Relaxed structures from a DFT study of S substituting for Co at the Σ11 (113)[1-10] symmetric tilt grain boundary in fluorite CoSi2

They can include metastable forms and reference structures, such as a clean host or a free molecule. Learned potentials proposed many of the starting structures, and made any amorphous part.

A periodic cell (Co59SSi120), relaxed in r2SCAN with the first 26 atoms held:
180
Lattice="9.3966 6.233 0 -5.638 6.233 0 0 0 24.167" pbc="T T T"
Si -1.751 3.025 0.036
Si 1.753 2.995 0.038
Si 3.632 9.229 0.038
Si 0.128 9.258 0.036
Si -3.774 4.719 1.103
Si 3.744 4.719 1.103
Si 0.012 4.784 1.135
Si 1.891 11.017 1.135
Si -1.89 6.442 1.382
Si 5.627 6.442 1.382
Si 0.009 0.153 1.489
Si 1.889 6.386 1.489
Si 1.903 6.186 22.574
Si 3.783 12.419 22.574
Si -1.891 6.326 22.694
Si 5.626 6.326 22.694
Co -0.003 2.228 22.853
Co 1.876 8.461 22.853
Si -3.765 4.527 23.04
Si 3.752 4.527 23.04
Si -0.001 4.692 23.037
Si 1.878 10.925 23.037
Co -3.831 6.83 24.094
Co 3.687 6.83 24.094
Co 0.06 6.886 24.142
Co 7.578 6.886 24.142
Co 1.869 4.044 2.045
Co -1.873 4.11 2.023
Co 5.645 4.108 2.023
Co 3.751 10.279 2.047
Si 1.882 1.767 2.279
Si -0.001 8.033 2.278
Si 3.763 8.001 2.281
Si 7.517 8.033 2.277
Si -0.014 3.486 3.271
Si 3.767 3.481 3.253
Si 1.871 9.721 3.273
Si 5.649 9.725 3.262
Co -1.876 7.441 3.438
Co 5.645 7.446 3.449
Co -0.002 1.214 3.473
Co 1.877 7.448 3.472
Si -1.879 5.204 4.036
Si 1.872 5.197 4.027
Si 5.644 5.206 4.033
Si 3.766 11.429 4.032
Si -3.751 6.882 4.706
Si -0.007 6.895 4.727
Si 3.764 6.883 4.704
Si 7.516 6.896 4.731
Co -3.749 4.634 5.235
Co -0.01 4.636 5.229
Co 3.758 4.628 5.21
Co 1.885 10.872 5.231
Si 0.001 2.334 5.536
Si -1.875 8.557 5.522
Si 1.871 8.568 5.533
Si 5.65 8.568 5.525
Si 1.872 4.046 6.377
Si -1.877 4.069 6.427
Si 5.637 4.059 6.386
Si 3.768 10.299 6.403
Co 1.886 1.749 6.705
Co -0.008 8.006 6.742
Co 3.755 7.999 6.703
Co 7.528 8.009 6.751
Si -3.745 5.744 7.223
Si -0.018 5.755 7.2
Si 3.736 5.756 7.165
Si 7.546 5.751 7.196
Si 0.015 1.203 7.937
Si -1.885 7.428 7.942
Si 1.875 7.437 7.927
Si 5.634 7.46 7.883
Co 1.835 5.175 8.417
Co 5.635 5.19 8.435
Co -1.872 5.19 8.499
Co 3.795 11.423 8.481
Si 1.867 2.855 8.649
Si -1.866 2.91 8.727
Si -0.001 9.125 8.713
Si 3.773 9.109 8.652
Si 3.761 4.534 9.411
Si 1.874 10.846 9.523
Si -0.051 4.617 9.646
Si -3.67 4.641 9.689
Co 0.04 2.342 10.004
Co -1.904 8.525 9.992
Co 1.905 8.616 9.973
Co 5.621 8.552 10.003
Si 5.7 6.343 10.259
Si 1.864 6.324 10.395
Si -0.014 0.057 10.474
Si -1.821 6.157 10.605
Co 1.937 4.072 10.707
Co 3.786 10.218 10.761
Si 1.889 1.525 10.934
Si 0.017 7.96 10.95
Si 3.743 7.794 10.959
Si 7.546 7.976 10.962
S 5.521 5.049 12.013
Co 7.709 5.642 11.995
Co 0.172 5.68 12.044
Si 3.469 3.144 12.124
Si 0.228 3.287 12.118
Co -3.775 5.594 12.05
Si 2.073 9.485 12.139
Si 5.567 9.508 12.119
Si 1.873 1.444 13.216
Si 3.699 7.641 13.224
Si 0.014 7.799 13.184
Si 7.54 7.76 13.189
Si -1.832 6.049 13.473
Si 3.764 12.329 13.584
Si 1.876 6.142 13.696
Si 5.657 6.193 13.852
Co 0.012 2.206 14.128
Co -1.889 8.411 14.131
Co 5.614 8.39 14.113
Co 1.875 8.495 14.157
Si -3.752 4.467 14.376
Si -0.006 4.477 14.397
Si 1.922 10.715 14.512
Si 3.713 4.392 14.642
Si 1.861 2.748 15.408
Si -1.882 2.773 15.362
Si -0.009 8.982 15.402
Si 3.772 9.013 15.382
Co -1.888 5.046 15.543
Co 5.634 5.027 15.65
Co 3.795 11.293 15.604
Co 1.836 5.033 15.653
Si -1.889 7.285 16.145
Si 0.008 1.073 16.15
Si 1.865 7.302 16.152
Si 5.632 7.315 16.206
Si -3.74 5.601 16.858
Si -0.037 5.609 16.85
Si 3.744 5.61 16.918
Si 7.535 5.615 16.871
Co 7.521 7.87 17.346
Co 1.886 1.617 17.371
Co -0.015 7.849 17.361
Co 3.748 7.867 17.361
Si -1.885 3.934 17.645
Si 1.872 3.908 17.693
Si 5.63 3.909 17.703
Si 3.769 10.162 17.667
Si 0 2.196 18.533
Si 1.869 8.428 18.535
Si 5.639 8.431 18.545
Si -1.881 8.417 18.558
Co -0.012 4.503 18.84
Co 1.884 10.735 18.844
Co -3.751 4.489 18.868
Co 3.752 4.481 18.894
Si 7.526 6.749 19.343
Si -3.766 6.745 19.355
Si 0.002 6.746 19.354
Si 3.747 6.745 19.353
Si -1.877 5.06 20.06
Si 1.865 5.058 20.059
Si 5.645 5.061 20.063
Si 3.759 11.289 20.054
Co -0.002 1.069 20.6
Co -1.88 7.289 20.611
Co 1.877 7.302 20.601
Co 5.64 7.295 20.593
Si 3.762 3.34 20.848
Si -0.011 3.383 20.776
Si 1.876 9.617 20.778
Si 5.644 9.583 20.838
Si 1.949 1.624 21.777
Si -0.08 7.88 21.793
Si 3.831 7.858 21.773
Si 7.436 7.878 21.792
Co 1.849 3.908 22.091
Co -1.855 3.958 22.103
Co 5.662 3.96 22.104
Co 3.731 10.141 22.089

A periodic cell (Co59SSi120), relaxed in r2SCAN with the first 26 atoms held:
180
Lattice="9.3966 6.233 0 -5.638 6.233 0 0 0 24.167" pbc="T T T"
Si -1.751 3.025 0.036
Si 1.753 2.995 0.038
Si 3.632 9.229 0.038
Si 0.128 9.258 0.036
Si -3.774 4.719 1.103
Si 3.744 4.719 1.103
Si 0.012 4.784 1.135
Si 1.891 11.017 1.135
Si -1.89 6.442 1.382
Si 5.627 6.442 1.382
Si 0.009 0.153 1.489
Si 1.889 6.386 1.489
Si 1.903 6.186 22.574
Si 3.783 12.419 22.574
Si -1.891 6.326 22.694
Si 5.626 6.326 22.694
Co -0.003 2.228 22.853
Co 1.876 8.461 22.853
Si -3.765 4.527 23.04
Si 3.752 4.527 23.04
Si -0.001 4.692 23.037
Si 1.878 10.925 23.037
Co -3.831 6.83 24.094
Co 3.687 6.83 24.094
Co 0.06 6.886 24.142
Co 7.578 6.886 24.142
Co 1.869 4.045 2.048
Co -1.872 4.11 2.022
Co 5.644 4.107 2.02
Co 3.75 10.278 2.045
Si 1.883 1.768 2.28
Si 0 8.033 2.277
Si 3.76 8.001 2.28
Si 7.518 8.033 2.278
Si -0.015 3.491 3.277
Si 3.767 3.483 3.256
Si 1.868 9.714 3.266
Si 5.65 9.721 3.255
Co -1.874 7.442 3.439
Co 5.642 7.444 3.445
Co -0.001 1.217 3.476
Co 1.876 7.444 3.47
Si -1.873 5.205 4.035
Si 1.871 5.196 4.032
Si 5.637 5.204 4.03
Si 3.764 11.429 4.027
Si -3.75 6.883 4.706
Si -0.006 6.895 4.73
Si 3.764 6.879 4.703
Si 7.514 6.895 4.728
Co -3.746 4.631 5.222
Co -0.007 4.641 5.242
Co 3.756 4.628 5.219
Co 1.878 10.865 5.215
Si 0.001 2.338 5.54
Si -1.872 8.558 5.524
Si 1.871 8.562 5.531
Si 5.646 8.566 5.519
Si -1.88 4.074 6.428
Si 1.874 4.058 6.397
Si 5.635 4.053 6.387
Si 3.766 10.281 6.373
Co 1.889 1.758 6.704
Co -0.006 8.001 6.746
Co 3.756 7.983 6.703
Co 7.52 8.016 6.748
Si -0.009 5.749 7.227
Si 3.737 5.741 7.193
Si -3.74 5.754 7.198
Si 7.545 5.756 7.16
Si 0.014 1.206 7.927
Si -1.886 7.433 7.945
Si 1.879 7.425 7.928
Si 5.633 7.458 7.886
Co 5.636 5.181 8.437
Co 3.803 11.407 8.412
Co -1.886 5.201 8.501
Co 1.855 5.177 8.461
Si 3.786 9.094 8.645
Si -1.883 2.922 8.729
Si 1.883 2.86 8.65
Si -0.015 9.112 8.725
Si 1.889 10.767 9.392
Si 3.776 4.577 9.537
Si -3.7 4.632 9.663
Si -0.078 4.643 9.665
Co 0.034 2.368 9.974
Co -1.91 8.525 10.008
Co 1.921 8.563 9.973
Co 5.612 8.557 10.03
Si 5.825 6.354 10.231
Si 9.305 6.308 10.399
Si 1.845 6.279 10.466
Si -1.889 6.171 10.606
Co 1.866 4.008 10.735
Co 3.721 10.293 10.702
Si 1.852 1.545 10.935
Si 3.756 7.718 10.937
Si 0.011 7.95 10.951
Si 7.56 7.961 10.96
S 5.711 5.08 11.993
Co 0.023 5.657 12.006
Si 3.505 3.165 12.138
Si 0.128 3.296 12.124
Co 3.508 5.527 12.118
Co -3.971 5.668 12.085
Si 2.178 9.386 12.123
Si 5.381 9.546 12.123
Si 1.845 1.49 13.227
Si 3.724 7.655 13.218
Si 7.568 7.723 13.198
Si 0.009 7.788 13.182
Si -1.901 6.059 13.466
Si 1.821 6.11 13.624
Si 3.709 12.377 13.698
Si 5.671 6.195 13.848
Co -1.894 8.375 14.128
Co 5.627 8.407 14.094
Co 0.011 2.261 14.158
Co 1.888 8.466 14.158
Si -3.76 4.476 14.396
Si -0.021 4.518 14.392
Si 3.706 4.438 14.471
Si 1.917 10.66 14.636
Si -1.897 2.788 15.36
Si 1.887 2.774 15.403
Si -0.029 8.984 15.388
Si 3.785 8.999 15.405
Co -1.893 5.06 15.548
Co 5.621 5.029 15.646
Co 1.85 5.054 15.623
Co 3.803 11.276 15.656
Si 0.013 1.08 16.152
Si -1.882 7.294 16.157
Si 1.873 7.303 16.158
Si 5.634 7.317 16.199
Si -0.026 5.614 16.84
Si -3.732 5.612 16.881
Si 3.74 5.599 16.888
Si 7.524 5.622 16.895
Co 7.519 7.875 17.346
Co 1.889 1.631 17.368
Co -0.008 7.858 17.361
Co 3.755 7.858 17.368
Si -1.886 3.94 17.646
Si 1.876 3.926 17.677
Si 5.628 3.913 17.699
Si 3.77 10.15 17.694
Si 0 2.201 18.531
Si 1.874 8.425 18.541
Si -1.878 8.426 18.553
Si 5.642 8.43 18.552
Co -0.009 4.508 18.833
Co -3.749 4.489 18.879
Co 3.752 4.486 18.889
Co 1.881 10.735 18.854
Si 7.526 6.753 19.345
Si -3.764 6.748 19.353
Si 3.749 6.744 19.354
Si 0.005 6.75 19.35
Si -1.872 5.06 20.062
Si 1.866 5.059 20.056
Si 5.642 5.062 20.065
Si 3.759 11.293 20.059
Co 0.001 1.072 20.597
Co -1.877 7.293 20.606
Co 1.877 7.301 20.605
Co 5.641 7.295 20.599
Si 3.762 3.343 20.846
Si -0.01 3.388 20.773
Si 1.873 9.614 20.781
Si 5.647 9.581 20.843
Si 1.951 1.625 21.776
Si -0.08 7.88 21.794
Si 3.831 7.858 21.773
Si 7.438 7.879 21.793
Co 1.849 3.908 22.088
Co -1.854 3.96 22.105
Co 5.661 3.96 22.105
Co 3.731 10.141 22.09

A periodic cell (Co59SSi120), relaxed in r2SCAN with the first 26 atoms held:
180
Lattice="9.3966 6.233 0 -5.638 6.233 0 0 0 24.167" pbc="T T T"
Si -1.751 3.025 0.036
Si 1.753 2.995 0.038
Si 3.632 9.229 0.038
Si 0.128 9.258 0.036
Si -3.774 4.719 1.103
Si 3.744 4.719 1.103
Si 0.012 4.784 1.135
Si 1.891 11.017 1.135
Si -1.89 6.442 1.382
Si 5.627 6.442 1.382
Si 0.009 0.153 1.489
Si 1.889 6.386 1.489
Si 1.903 6.186 22.574
Si 3.783 12.419 22.574
Si -1.891 6.326 22.694
Si 5.626 6.326 22.694
Co -0.003 2.228 22.853
Co 1.876 8.461 22.853
Si -3.765 4.527 23.04
Si 3.752 4.527 23.04
Si -0.001 4.692 23.037
Si 1.878 10.925 23.037
Co -3.831 6.83 24.094
Co 3.687 6.83 24.094
Co 0.06 6.886 24.142
Co 7.578 6.886 24.142
Co -1.875 4.108 2.024
Co 5.642 4.109 2.026
Co 3.746 10.278 2.048
Co 1.868 4.046 2.05
Si 1.873 1.767 2.281
Si -0.008 8.034 2.279
Si 3.753 8 2.281
Si 7.506 8.031 2.276
Si -0.018 3.489 3.277
Si 3.763 3.489 3.265
Si 1.861 9.723 3.282
Si 5.64 9.718 3.26
Co -1.885 7.444 3.441
Co 5.63 7.442 3.444
Co -0.017 1.215 3.472
Co 1.867 7.449 3.477
Si -1.897 5.203 4.038
Si 1.863 5.197 4.036
Si 5.624 5.202 4.043
Si 3.734 11.428 4.035
Si -3.768 6.878 4.7
Si -0.02 6.894 4.731
Si 3.751 6.882 4.713
Si 7.495 6.891 4.727
Co -3.783 4.628 5.224
Co -0.023 4.638 5.24
Co 3.744 4.632 5.236
Co 1.856 10.87 5.249
Si -0.036 2.332 5.534
Si -1.896 8.559 5.527
Si 1.855 8.566 5.541
Si 5.618 8.557 5.531
Si -1.909 4.053 6.402
Si 1.858 4.061 6.398
Si 5.615 4.073 6.428
Si 3.737 10.288 6.412
Co 1.849 1.75 6.693
Co -0.024 8.008 6.743
Co 3.737 7.986 6.715
Co 7.483 7.993 6.744
Si -3.812 5.742 7.207
Si 3.728 5.745 7.223
Si 7.493 5.74 7.235
Si -0.029 5.751 7.22
Si -0.026 1.187 7.911
Si -1.917 7.425 7.912
Si 1.855 7.436 7.93
Si 5.605 7.43 7.946
Co -1.941 5.183 8.439
Co 1.846 5.19 8.463
Co 5.61 5.197 8.505
Co 3.725 11.405 8.486
Si 1.84 2.876 8.626
Si -1.931 2.899 8.711
Si -0.03 9.138 8.71
Si 3.738 9.093 8.665
Si -0.117 4.628 9.599
Si 3.787 4.61 9.632
Si -3.723 4.592 9.662
Si 1.781 10.851 9.663
Co -0.012 2.334 9.94
Co -1.952 8.54 9.944
Co 5.578 8.514 10.014
Co 1.882 8.573 9.991
Si 1.794 6.309 10.441
Si -1.944 6.182 10.495
Si 9.332 6.295 10.451
Si 5.618 6.151 10.606
Co 1.844 4.039 10.721
Co 3.726 10.258 10.764
Si 1.837 1.557 10.881
Si -0.054 7.967 10.9
Si 7.497 7.95 10.936
Si 3.722 7.781 10.962
Co -0.074 5.694 11.802
Si 0.057 3.25 12.017
Si 3.577 3.187 12.037
Co -3.879 5.621 12.038
Co 7.581 5.661 12.041
Co 3.674 5.55 12.143
Si 1.989 9.472 12.119
Si 5.463 9.476 12.109
Si 1.829 1.495 13.138
Si -0.046 7.793 13.132
Si 3.744 7.665 13.227
Si 7.553 7.799 13.17
Si 1.726 6.055 13.322
Si -1.95 6.07 13.379
Si 5.698 6.08 13.467
Si 3.736 12.358 13.58
Co 0.034 2.312 14.119
Si -0.087 4.591 14.071
Co 1.852 8.322 14.137
Co -1.935 8.408 14.093
Co 5.635 8.388 14.101
Si 3.959 4.413 14.166
Si -3.743 4.464 14.37
Si 1.882 10.664 14.39
Si 3.785 9.002 15.349
Si 1.876 2.645 15.357
Si -1.883 2.775 15.355
Si -0.034 8.987 15.35
Co 5.611 5.032 15.543
Co -1.8 5.073 15.493
Co 3.77 11.273 15.553
S 2.004 4.994 15.832
Si -0.007 1.057 16.111
Si -1.881 7.307 16.12
Si 5.67 7.303 16.111
Si 1.896 7.488 16.197
Si -3.73 5.594 16.809
Si 7.519 5.598 16.807
Si -0.125 5.635 16.905
Si 3.948 5.628 16.992
Co 1.893 1.636 17.334
Co 0.021 7.828 17.327
Co 3.767 7.833 17.336
Co 7.528 7.857 17.32
Si -1.884 3.91 17.629
Si 3.777 10.154 17.637
Si 5.671 3.889 17.665
Si 1.932 3.793 17.903
Si -0.015 2.159 18.53
Si 5.652 8.42 18.53
Si -1.837 8.393 18.555
Si 1.901 8.439 18.557
Co -3.741 4.485 18.832
Co 0.022 4.49 18.805
Co 1.899 10.736 18.814
Co 3.804 4.469 18.901
Si -3.759 6.733 19.332
Si 7.526 6.744 19.33
Si 0.02 6.737 19.362
Si 3.769 6.746 19.371
Si -1.865 5.05 20.045
Si 3.772 11.29 20.037
Si 1.895 5.069 20.089
Si 5.68 5.065 20.075
Co 0.004 1.066 20.592
Co -1.87 7.28 20.595
Co 1.887 7.304 20.591
Co 5.65 7.301 20.599
Si -0.006 3.378 20.768
Si 1.881 9.628 20.774
Si 5.645 9.589 20.822
Si 3.781 3.327 20.862
Si 1.951 1.619 21.762
Si -0.076 7.874 21.796
Si 3.84 7.864 21.779
Si 7.445 7.88 21.787
Co 1.851 3.904 22.087
Co -1.853 3.962 22.093
Co 5.666 3.959 22.108
Co 3.731 10.145 22.081

A periodic cell (Co59SSi120), relaxed in r2SCAN with the first 26 atoms held:
180
Lattice="9.3966 6.233 0 -5.638 6.233 0 0 0 24.167" pbc="T T T"
Si -1.751 3.025 0.036
Si 1.753 2.995 0.038
Si 3.632 9.229 0.038
Si 0.128 9.258 0.036
Si -3.774 4.719 1.103
Si 3.744 4.719 1.103
Si 0.012 4.784 1.135
Si 1.891 11.017 1.135
Si -1.89 6.442 1.382
Si 5.627 6.442 1.382
Si 0.009 0.153 1.489
Si 1.889 6.386 1.489
Si 1.903 6.186 22.574
Si 3.783 12.419 22.574
Si -1.891 6.326 22.694
Si 5.626 6.326 22.694
Co -0.003 2.228 22.853
Co 1.876 8.461 22.853
Si -3.765 4.527 23.04
Si 3.752 4.527 23.04
Si -0.001 4.692 23.037
Si 1.878 10.925 23.037
Co -3.831 6.83 24.094
Co 3.687 6.83 24.094
Co 0.06 6.886 24.142
Co 7.578 6.886 24.142
Co 1.87 4.04 2.05
Co -1.873 4.106 2.029
Co 5.644 4.107 2.028
Co 3.749 10.278 2.053
Si 1.884 1.761 2.291
Si 0.001 8.029 2.281
Si 3.766 8.001 2.286
Si 7.517 8.027 2.284
Si -0.015 3.475 3.279
Si 3.773 3.476 3.263
Si 1.869 9.722 3.281
Si 5.646 9.714 3.272
Co -0.003 1.2 3.48
Co -1.87 7.428 3.454
Co 1.882 7.439 3.487
Co 5.643 7.433 3.452
Si -1.878 5.185 4.049
Si 1.885 5.194 4.013
Si 5.645 5.189 4.045
Si 3.761 11.414 4.05
Si -3.752 6.854 4.72
Si 0.002 6.871 4.719
Si 3.773 6.872 4.706
Si 7.507 6.87 4.738
Co -3.752 4.609 5.258
Co 0.004 4.606 5.269
Co 3.764 4.606 5.261
Co 1.879 10.854 5.266
Si -0.029 2.28 5.534
Si -1.843 8.517 5.527
Si 5.641 8.541 5.544
Si 1.893 8.561 5.525
Si 1.884 3.915 6.229
Si -1.895 4.018 6.439
Si 5.656 4.019 6.437
Si 3.764 10.272 6.431
Co 1.885 1.739 6.732
Co 3.759 7.952 6.748
Co 0.02 7.965 6.772
Co 7.513 7.971 6.769
Si -0.119 5.749 7.161
Si 3.916 5.756 7.158
Si -3.747 5.701 7.255
Si 7.509 5.703 7.267
Si -0.033 1.142 7.944
Si 1.897 7.593 7.92
Si -1.859 7.401 7.96
Si 5.657 7.422 7.986
S 1.911 5.223 8.341
Co -1.821 5.178 8.546
Co 3.765 11.392 8.512
Co 5.601 5.158 8.555
Si 1.874 2.562 8.705
Si -1.883 2.873 8.733
Si 3.802 9.086 8.699
Si -0.009 9.093 8.752
Si -3.692 4.607 9.684
Si 1.826 10.8 9.672
Co 0.028 2.322 10.01
Si -0.312 4.543 10.008
Si 4.106 4.501 10.022
Co 1.9 8.436 10.015
Co -1.916 8.489 10.031
Co 5.641 8.526 10.026
Co 1.906 4.2 10.24
Si -0.017 0.038 10.508
Si 5.72 6.199 10.642
Si -1.952 6.188 10.67
Co 3.748 10.221 10.775
Si 1.849 1.616 11.024
Si 1.864 6.31 10.959
Si 3.804 7.797 10.979
Si -0.022 7.904 10.978
Si 7.535 7.926 10.974
Co 7.597 5.677 12.027
Si 0.018 3.227 12.145
Si 3.678 3.196 12.145
Co -0.044 5.646 12.097
Co 3.755 5.563 12.103
Co -3.856 5.654 12.068
Si 2.013 9.501 12.137
Si 5.512 9.497 12.136
Si 3.759 7.734 13.242
Si -0.017 7.82 13.22
Si 7.536 7.795 13.212
Si 1.851 1.523 13.263
Si -1.912 6.09 13.542
Si 5.669 6.076 13.529
Si 1.861 6.132 13.629
Si 3.738 12.364 13.607
Co 1.884 8.447 14.146
Co 5.637 8.41 14.132
Co -0.002 2.24 14.175
Co -1.902 8.416 14.158
Si -3.766 4.479 14.399
Si -0.007 4.517 14.407
Si 3.747 4.484 14.41
Si 1.877 10.729 14.404
Si -1.899 2.791 15.39
Si 1.877 2.798 15.409
Si -0.006 9.022 15.389
Si 3.766 9.018 15.393
Co -1.897 5.069 15.572
Co 1.875 5.07 15.601
Co 5.635 5.063 15.567
Co 3.759 11.296 15.59
Si -0.003 1.078 16.163
Si -1.886 7.306 16.169
Si 1.878 7.32 16.162
Si 5.633 7.306 16.154
Si -0.013 5.626 16.834
Si 7.511 5.621 16.833
Si -3.763 5.615 16.862
Si 3.762 5.616 16.854
Co 1.877 1.638 17.365
Co -0.005 7.876 17.354
Co 3.76 7.872 17.359
Co 7.512 7.871 17.353
Si -1.89 3.943 17.654
Si 1.88 3.942 17.664
Si 5.63 3.946 17.654
Si 3.761 10.173 17.658
Si -0.006 2.208 18.532
Si -1.879 8.435 18.546
Si 1.877 8.441 18.531
Si 5.639 8.433 18.543
Co -0.005 4.516 18.827
Co 1.877 10.747 18.827
Co -3.759 4.497 18.869
Co 3.758 4.499 18.867
Si -3.768 6.753 19.348
Si 0.005 6.758 19.343
Si 3.751 6.754 19.344
Si 7.522 6.756 19.344
Si 1.872 5.066 20.05
Si -1.875 5.065 20.057
Si 5.643 5.066 20.054
Si 3.752 11.297 20.05
Co -0.002 1.076 20.598
Co -1.877 7.299 20.6
Co 1.879 7.309 20.597
Co 5.639 7.298 20.6
Si -0.009 3.393 20.769
Si 3.763 3.355 20.833
Si 1.872 9.627 20.769
Si 5.643 9.587 20.834
Si 1.951 1.626 21.774
Si -0.08 7.882 21.79
Si 3.83 7.86 21.772
Si 7.437 7.88 21.792
Co 1.85 3.911 22.085
Co -1.855 3.961 22.101
Co 5.662 3.962 22.099
Co 3.729 10.143 22.086

A periodic cell (Co59SSi120), relaxed in r2SCAN with the first 26 atoms held:
180
Lattice="9.3966 6.233 0 -5.638 6.233 0 0 0 24.167" pbc="T T T"
Si -1.751 3.025 0.036
Si 1.753 2.995 0.038
Si 3.632 9.229 0.038
Si 0.128 9.258 0.036
Si -3.774 4.719 1.103
Si 3.744 4.719 1.103
Si 0.012 4.784 1.135
Si 1.891 11.017 1.135
Si -1.89 6.442 1.382
Si 5.627 6.442 1.382
Si 0.009 0.153 1.489
Si 1.889 6.386 1.489
Si 1.903 6.186 22.574
Si 3.783 12.419 22.574
Si -1.891 6.326 22.694
Si 5.626 6.326 22.694
Co -0.003 2.228 22.853
Co 1.876 8.461 22.853
Si -3.765 4.527 23.04
Si 3.752 4.527 23.04
Si -0.001 4.692 23.037
Si 1.878 10.925 23.037
Co -3.831 6.83 24.094
Co 3.687 6.83 24.094
Co 0.06 6.886 24.142
Co 7.578 6.886 24.142
Co 1.873 4.046 2.05
Co -1.87 4.109 2.024
Co 5.647 4.11 2.026
Co 3.752 10.279 2.049
Si 1.896 1.768 2.278
Si 0.013 8.034 2.278
Si 3.776 8.001 2.279
Si 7.53 8.034 2.278
Si -0.004 3.493 3.279
Si 3.776 3.491 3.264
Si 1.876 9.728 3.281
Si 5.657 9.722 3.261
Co -1.858 7.446 3.442
Co 5.66 7.445 3.443
Co 0.014 1.218 3.472
Co 1.895 7.453 3.472
Si -1.849 5.207 4.038
Si 1.904 5.201 4.034
Si 5.665 5.207 4.04
Si 3.783 11.432 4.035
Si -3.731 6.885 4.707
Si 0.016 6.898 4.728
Si 3.786 6.884 4.706
Si 7.534 6.898 4.73
Co -3.725 4.634 5.226
Co 0.029 4.644 5.243
Co 3.789 4.636 5.232
Co 1.904 10.878 5.247
Si 0.031 2.338 5.535
Si -1.836 8.565 5.527
Si 1.911 8.571 5.535
Si 5.682 8.563 5.528
Si -1.848 4.073 6.415
Si 1.911 4.069 6.409
Si 5.667 4.073 6.419
Si 3.795 10.294 6.397
Co 1.92 1.761 6.701
Co 0.038 8.01 6.742
Co 3.799 7.989 6.7
Co 7.555 8.008 6.745
Si 3.796 5.749 7.217
Si -3.709 5.753 7.207
Si 0.053 5.755 7.224
Si 7.57 5.753 7.231
Si 0.05 1.209 7.924
Si -1.843 7.438 7.923
Si 1.927 7.438 7.917
Si 5.675 7.435 7.927
Co -1.829 5.204 8.476
Co 1.929 5.196 8.481
Co 5.676 5.196 8.487
Co 3.83 11.421 8.452
Si 1.947 2.882 8.642
Si 3.825 9.105 8.64
Si -1.829 2.916 8.707
Si 0.049 9.143 8.709
Si -0.013 4.655 9.65
Si 1.883 10.867 9.615
Si -3.616 4.606 9.652
Si 3.88 4.606 9.65
Co 0.107 2.387 9.958
Co -1.851 8.529 9.975
Co 5.668 8.523 9.986
Co 1.97 8.571 9.962
Si 0.075 0.098 10.393
Si 5.727 6.195 10.543
Si 1.914 6.307 10.46
Si -1.819 6.163 10.577
Co 3.849 10.256 10.706
Co 1.945 4.054 10.756
Si 1.94 1.576 10.931
Si 0.063 7.957 10.907
Si 7.608 7.985 10.891
Si 3.818 7.799 10.951
Co 7.753 5.713 11.794
Co 0.108 5.683 12.001
Si 2.121 9.479 12.036
Si 3.697 3.203 12.064
Si 0.171 3.288 12.093
Co -3.745 5.593 12.059
Si 5.588 9.461 12.09
Co 3.737 5.571 12.174
Si 0.017 7.79 13.127
Si 7.59 7.811 13.122
Si 1.914 1.484 13.191
Si 5.804 6.036 13.156
Si 3.742 7.695 13.225
Si -1.844 6.047 13.463
Si 3.808 12.358 13.488
Si 1.844 6.157 13.591
Co 0.046 2.211 14.108
Co 5.664 8.297 14.095
Co -1.85 8.423 14.117
Co 1.861 8.543 14.123
Si 1.893 10.841 14.061
Si 3.584 4.433 14.248
Si -3.774 4.43 14.354
Si -0.005 4.484 14.386
Si -1.848 2.773 15.328
Si 1.892 2.763 15.379
Si -0.016 8.87 15.354
Si 3.762 9.002 15.35
Co -1.909 5.038 15.528
Co 3.656 11.279 15.498
Co 1.881 5.059 15.588
S 5.409 5.047 15.766
Si 0.018 1.085 16.101
Si -1.912 7.265 16.13
Si 1.866 7.32 16.112
Si 5.626 7.468 16.166
Si -3.795 5.579 16.798
Si -0.034 5.605 16.819
Si 7.653 5.651 16.912
Si 3.559 5.625 17.029
Co 1.868 1.606 17.336
Co 3.759 7.838 17.332
Co 7.493 7.832 17.308
Co -0.02 7.879 17.332
Si -1.901 3.921 17.626
Si 3.755 10.138 17.635
Si 1.84 3.883 17.672
Si 5.57 3.798 17.898
Si -0.022 2.188 18.516
Si 1.887 8.4 18.537
Si -1.926 8.383 18.559
Si 5.633 8.429 18.557
Co -3.782 4.483 18.832
Co -0.03 4.493 18.813
Co 1.843 10.729 18.792
Co 3.713 4.463 18.919
Si -3.78 6.733 19.34
Si -0.008 6.732 19.331
Si 3.741 6.743 19.373
Si 7.511 6.751 19.351
Si -1.898 5.049 20.039
Si 3.736 11.285 20.039
Si 1.83 5.054 20.073
Si 5.625 5.071 20.1
Co -0.014 1.064 20.587
Co -1.884 7.276 20.601
Co 1.866 7.304 20.594
Co 5.633 7.299 20.591
Si -0.02 3.38 20.767
Si 1.868 9.618 20.766
Si 5.637 9.592 20.827
Si 3.744 3.32 20.867
Si 1.94 1.615 21.766
Si -0.083 7.872 21.788
Si 3.826 7.862 21.776
Si 7.435 7.881 21.791
Co 1.845 3.903 22.096
Co -1.858 3.961 22.095
Co 5.663 3.954 22.105
Co 3.726 10.146 22.076
